Relaxed point defects in CdGa2S4 (I-4)

Each is one defect in a periodic cell, named by the atoms that it adds and removes. Nearby atoms may have rearranged, and its site needn't be the most stable one. Unless it was free, the lattice is the bulk crystal's, which may come from another functional.

One interstitial H atom (Cd8Ga16HS32, charge +1), loosely relaxed in r2SCAN:
57
Lattice="-11.1989 0 0 0 -11.1989 0 -5.5994 -5.5994 10.202" pbc="T T T"
Ga -2.809 -8.418 0.022
Cd -11.172 -5.585 0
Ga -8.377 -2.822 0.002
Ga -2.812 -2.828 0.01
Cd -5.553 -0.036 0.014
S -9.848 -9.583 1.192
S -4.089 -9.692 1.415
S -7.087 -7.123 1.394
S -1.474 -7.132 1.373
S -9.681 -4.077 1.396
S -4.107 -4.088 1.401
S -7.09 -1.533 1.379
S -1.521 -1.548 1.411
H -9.034 -10.268 2.046
Ga -5.586 -8.409 2.562
Ga -11.185 -2.806 2.55
Ga -5.604 -2.812 2.563
Ga -11.292 -8.337 2.688
S -9.922 -12.476 3.701
S -4.337 -12.499 3.71
S -12.488 -9.921 3.741
S -6.893 -9.889 3.722
S -9.9 -6.914 3.735
S -4.328 -6.904 3.718
S -12.457 -4.301 3.713
S -6.878 -4.31 3.719
Ga -11.19 -11.214 5.131
Ga -5.614 -11.223 5.103
Cd -2.825 -8.397 5.122
Ga -11.193 -5.592 5.108
Ga -5.595 -5.598 5.104
Cd -8.392 -2.793 5.081
Cd -2.803 -2.802 5.075
Cd -8.382 -8.403 5.168
S -12.502 -12.492 6.486
S -6.9 -12.492 6.494
S -9.89 -9.943 6.508
S -4.316 -9.934 6.482
S -12.48 -6.887 6.479
S -6.882 -6.866 6.51
S -9.889 -4.315 6.473
S -4.283 -4.326 6.483
Ga -13.996 -11.194 7.623
Ga -13.979 -5.602 7.619
Ga -8.404 -5.589 7.638
Ga -8.39 -11.221 7.669
S -12.668 -15.337 8.802
S -7.127 -15.291 8.816
S -15.262 -12.706 8.802
S -9.668 -12.715 8.835
S -12.722 -9.714 8.807
S -7.125 -9.713 8.83
S -15.225 -7.123 8.79
S -9.653 -7.107 8.81
Cd -5.732 -5.797 10.034
Ga -13.847 -13.916 10.083
Cd -11.181 -11.189 10.188

One interstitial H atom (Cd8Ga16HS32, charge -1), loosely relaxed in r2SCAN:
57
Lattice="-11.1989 0 0 0 -11.1989 0 -5.5994 -5.5994 10.202" pbc="T T T"
Cd -0.01 -11.163 0.012
Ga -8.41 -8.39 0
Ga -2.442 -3.142 0.246
H -1.517 -4.19 1.047
S -4.13 -9.675 1.347
S -9.689 -9.667 1.4
S -1.488 -7.153 1.352
S -7.093 -7.126 1.369
S -4.231 -4.098 1.428
S -9.683 -4.049 1.379
S -7.133 -1.473 1.359
S -1.466 -1.42 1.467
Ga -11.203 -8.392 2.542
Ga -5.601 -8.401 2.533
Ga -11.202 -2.779 2.54
Ga -5.68 -2.787 2.527
S -4.371 -12.507 3.692
S -12.486 -9.884 3.714
S -6.887 -9.883 3.714
S -9.949 -6.901 3.738
S -4.34 -6.905 3.716
S -6.933 -4.29 3.719
S -9.92 -12.519 3.772
S -12.45 -4.265 3.787
Cd -2.835 -13.983 5.081
Ga -11.226 -11.202 5.094
Ga -5.632 -11.216 5.083
Cd -8.416 -8.406 5.119
Cd -2.812 -8.396 5.096
Ga -11.205 -5.6 5.143
Ga -5.626 -5.582 5.072
Cd -8.461 -2.867 5.152
S -6.919 -12.518 6.444
S -4.295 -9.955 6.447
S -12.535 -12.469 6.483
S -9.934 -9.937 6.468
S -12.521 -6.882 6.505
S -6.89 -6.872 6.453
S -4.308 -4.328 6.466
S -9.891 -4.404 6.57
Ga -8.395 -11.205 7.591
Ga -14.031 -11.211 7.666
Ga -8.391 -5.704 7.734
Ga -14.018 -5.592 7.652
S -7.066 -9.645 8.491
S -12.74 -15.323 8.84
S -7.127 -15.299 8.794
S -9.657 -12.671 8.817
S -12.764 -9.686 8.8
S -15.306 -7.076 8.814
S -15.307 -12.662 8.87
S -9.492 -7.215 8.977
Cd -11.126 -5.697 10.112
Ga -8.398 -14.013 10.188
Cd -11.225 -11.181 10.167
Cd -5.723 -11.054 10.163
Ga -14.017 -8.373 10.197
